Relaxed structures from a DFT study of these cases:
- H2 adsorbed on hydroxylated monoclinic ZrO2(-111), with 4.5 bridging OH per nm², carrying the product of O-H* + RuO4 → O-RuO3(OH)*
- the reaction RuO3(OH)* + H2 → (RuO3(OH)·H2)* (with its H-H bond parted) on hydroxylated monoclinic ZrO2(-111), with 4.5 bridging OH per nm², carrying the product of O-H* + RuO4 → O-RuO3(OH)*
- the reaction RuO3(OH)* + H2 → RuHO3* + H2O on hydroxylated monoclinic ZrO2(-111), with 4.5 bridging OH per nm², carrying the product of O-H* + RuO4 → O-RuO3(OH)*

They can include metastable forms and reference structures, such as a clean host or a free molecule. Learned potentials proposed many of the starting structures, and made any amorphous part.

A slab (H12O81RuZr36), relaxed in r2SCAN+rVV10 with the first 45 atoms held:
130
Lattice="11.9703 0 0 -4.9808 11.1149 0 0 0 27.5" pbc="T T F"
H 0.136 2.003 6.001
H 6.455 5.707 6.001
H 0.808 9.414 6
H 7.439 2.71 6.131
H 1.79 6.416 6.131
H -3.862 10.115 6.135
O -0.314 2.757 6.399
O 6.005 6.461 6.4
O 0.357 10.167 6.4
O 7.946 3.331 6.665
O 2.297 7.037 6.664
O -3.355 10.739 6.665
O 10.665 0.424 7.316
O 5.014 4.129 7.315
O -0.636 7.834 7.316
O 4.15 0.677 7.63
O 8.146 0.699 7.563
Zr 9.684 2.355 7.648
O -1.501 4.382 7.631
O 2.496 4.404 7.561
Zr 4.033 6.059 7.648
O -3.154 8.109 7.562
O 4.819 8.087 7.63
Zr -1.617 9.764 7.648
Zr 3.741 2.632 8.046
Zr -1.91 6.337 8.046
Zr 4.411 10.042 8.046
Zr 6.226 0.108 8.101
Zr 0.575 3.813 8.1
Zr 6.894 7.518 8.101
O 1.75 2.014 8.175
O 8.07 5.719 8.178
O 2.42 9.424 8.178
Zr 0.501 0.4 8.405
Zr 6.821 4.106 8.405
Zr 1.17 7.811 8.405
O 5.89 2.14 8.743
O 0.24 5.845 8.743
O 6.559 9.55 8.743
O -0.659 2.231 9.026
O 5.661 5.936 9.027
O 0.01 9.641 9.027
O 8.57 3.07 9.241
O 2.919 6.775 9.241
O -2.731 10.48 9.24
O 3.803 3.024 9.993
O -1.855 6.71 9.986
O 4.462 10.42 9.994
O 6.683 0.196 10.331
O 1.039 3.898 10.316
O 7.351 7.605 10.303
O 0.24 0.313 10.548
O 6.563 4.016 10.542
O 0.916 7.725 10.544
Zr -0.086 5.731 10.842
Zr 6.225 9.44 10.847
Zr 5.547 2.041 10.876
O 4.244 0.47 11.023
O -1.4 4.17 11.033
O 4.907 7.875 11.013
Zr 6.051 6.031 11.119
Zr -0.276 2.339 11.172
Zr 0.387 9.752 11.169
Zr 8.624 3.543 11.26
Zr 2.964 7.263 11.272
Zr -2.686 10.97 11.26
O 9.739 1.715 11.414
O 4.104 5.447 11.446
O -1.566 9.145 11.4
Zr 8.418 0.15 11.6
Zr 2.796 3.858 11.599
Zr -2.872 7.575 11.578
O 1.782 1.883 11.887
O 8.115 5.57 11.865
O 2.436 9.278 11.902
O 7.303 1.992 12.125
O 1.647 5.691 12.112
O -4.002 9.397 12.103
O -1.073 6.658 12.428
O 4.547 2.91 12.478
O 5.195 10.268 12.463
O 6.174 6.618 13.109
O -0.243 2.786 13.191
O 0.435 10.212 13.2
O 8.98 3.662 13.398
O 3.249 7.378 13.444
O -2.315 11.06 13.386
O 8.073 0.027 13.712
O 2.476 3.761 13.708
O -3.194 7.452 13.68
Zr 1.501 1.775 14.033
Zr 7.879 5.469 14.014
Zr 2.171 9.196 14.065
O 0.258 0.158 14.245
Zr 7.728 2.083 14.337
O 6.556 3.922 14.259
Zr 2.055 5.735 14.332
Zr -3.506 9.502 14.318
Zr -1.067 6.954 14.381
Zr 5.256 10.675 14.4
Zr 4.571 3.318 14.486
O 0.076 5.14 14.628
Zr 5.104 7.31 14.613
O 0.97 7.554 14.573
O 5.793 1.519 14.794
O 9.806 1.502 14.776
Zr -1.362 3.535 14.783
O 4.154 5.441 14.795
O -1.463 8.927 14.8
Zr -0.689 10.987 14.782
O 6.539 8.913 14.853
O 3.293 1.758 15.091
O -2.354 5.486 15.149
O 4.002 9.1 15.128
O 0.346 2.555 15.713
O 6.712 6.297 15.711
O 1.029 10.048 15.771
O 8.626 3.137 16.015
O -2.631 10.563 16.027
H 7.226 6.898 16.26
H 0.799 9.313 16.349
O 2.209 5.246 16.429
H 1.915 0.195 16.455
H 0.804 2.867 16.513
H 8.168 3.864 16.452
O 4.365 3.805 16.774
Ru 3.025 4.289 17.764
O 1.755 3.172 17.991
H 2.879 5.805 18.257
O 3.774 4.284 19.305

A slab (H12O81RuZr36), relaxed in r2SCAN+rVV10 with the first 45 atoms held:
130
Lattice="11.9703 0 0 -4.9808 11.1149 0 0 0 27.5" pbc="T T F"
H 0.136 2.003 6.001
H 6.455 5.707 6.001
H 0.808 9.414 6
H 7.439 2.71 6.131
H 1.79 6.416 6.131
H -3.862 10.115 6.135
O -0.314 2.757 6.399
O 6.005 6.461 6.4
O 0.357 10.167 6.4
O 7.946 3.331 6.665
O 2.297 7.037 6.664
O -3.355 10.739 6.665
O 10.665 0.424 7.316
O 5.014 4.129 7.315
O -0.636 7.834 7.316
O 4.15 0.677 7.63
O 8.146 0.699 7.563
Zr 9.684 2.355 7.648
O -1.501 4.382 7.631
O 2.496 4.404 7.561
Zr 4.033 6.059 7.648
O -3.154 8.109 7.562
O 4.819 8.087 7.63
Zr -1.617 9.764 7.648
Zr 3.741 2.632 8.046
Zr -1.91 6.337 8.046
Zr 4.411 10.042 8.046
Zr 6.226 0.108 8.101
Zr 0.575 3.813 8.1
Zr 6.894 7.518 8.101
O 1.75 2.014 8.175
O 8.07 5.719 8.178
O 2.42 9.424 8.178
Zr 0.501 0.4 8.405
Zr 6.821 4.106 8.405
Zr 1.17 7.811 8.405
O 5.89 2.14 8.743
O 0.24 5.845 8.743
O 6.559 9.55 8.743
O -0.659 2.231 9.026
O 5.661 5.936 9.027
O 0.01 9.641 9.027
O 8.57 3.07 9.241
O 2.919 6.775 9.241
O -2.731 10.48 9.24
O 3.806 3.011 9.992
O -1.857 6.708 9.983
O 4.458 10.407 9.994
O 6.684 0.191 10.329
O 1.036 3.896 10.315
O 7.344 7.609 10.312
O 0.238 0.311 10.543
O 6.559 4.016 10.547
O 0.92 7.726 10.543
Zr -0.098 5.732 10.835
Zr 6.228 9.445 10.847
Zr 5.555 2.035 10.874
O 4.249 0.467 11.034
O -1.402 4.172 11.041
O 4.913 7.874 11.044
Zr -0.279 2.333 11.166
Zr 6.045 6.038 11.159
Zr 0.389 9.747 11.171
Zr 8.618 3.543 11.255
Zr 2.972 7.266 11.277
Zr -2.683 10.967 11.258
O 9.731 1.716 11.394
O 4.093 5.442 11.446
O -1.567 9.148 11.39
Zr 8.419 0.15 11.599
Zr 2.8 3.843 11.584
Zr -2.873 7.582 11.574
O 1.785 1.87 11.879
O 8.111 5.575 11.856
O 2.44 9.274 11.909
O 7.301 1.986 12.126
O 1.641 5.691 12.101
O -4.003 9.407 12.109
O -1.067 6.68 12.415
O 4.559 2.904 12.477
O 5.207 10.302 12.451
O -0.252 2.741 13.179
O 6.125 6.536 13.184
O 0.428 10.182 13.209
O 8.966 3.646 13.392
O -2.324 11.055 13.396
O 3.247 7.37 13.471
O 8.068 0.021 13.709
O 2.474 3.739 13.674
O -3.192 7.448 13.66
Zr 1.495 1.769 14.027
Zr 7.872 5.456 14.005
Zr 2.167 9.182 14.072
Zr 1.99 5.722 14.247
O 0.265 0.169 14.32
Zr 7.725 2.071 14.34
O 6.558 3.884 14.301
Zr -3.508 9.495 14.33
Zr -1.099 6.943 14.374
Zr 5.247 10.674 14.393
Zr 4.571 3.274 14.486
O 0.038 5.119 14.518
O 0.952 7.532 14.614
O 5.785 1.489 14.789
O 9.814 1.501 14.773
Zr -1.372 3.52 14.771
Zr 5.113 7.342 14.76
O -1.474 8.917 14.797
O 6.507 8.923 14.783
Zr -0.694 10.966 14.794
O 4.071 5.407 14.858
O 3.294 1.756 15.108
O -2.347 5.46 15.14
O 3.985 9.133 15.141
O 6.884 6.357 15.642
O 0.389 2.624 15.737
O 1.023 10.034 15.779
O 8.643 3.113 16.023
O -2.614 10.55 16.038
H 0.949 3.271 16.201
O 2.03 4.816 16.3
H 1.927 0.19 16.447
H 2.825 6.756 16.35
H 0.804 9.305 16.37
H 8.197 3.848 16.455
H 6.879 6.13 16.574
O 4.501 3.98 16.791
O 4.8 6.741 16.931
Ru 3.561 5.458 17.044
O 3.055 5.658 18.636
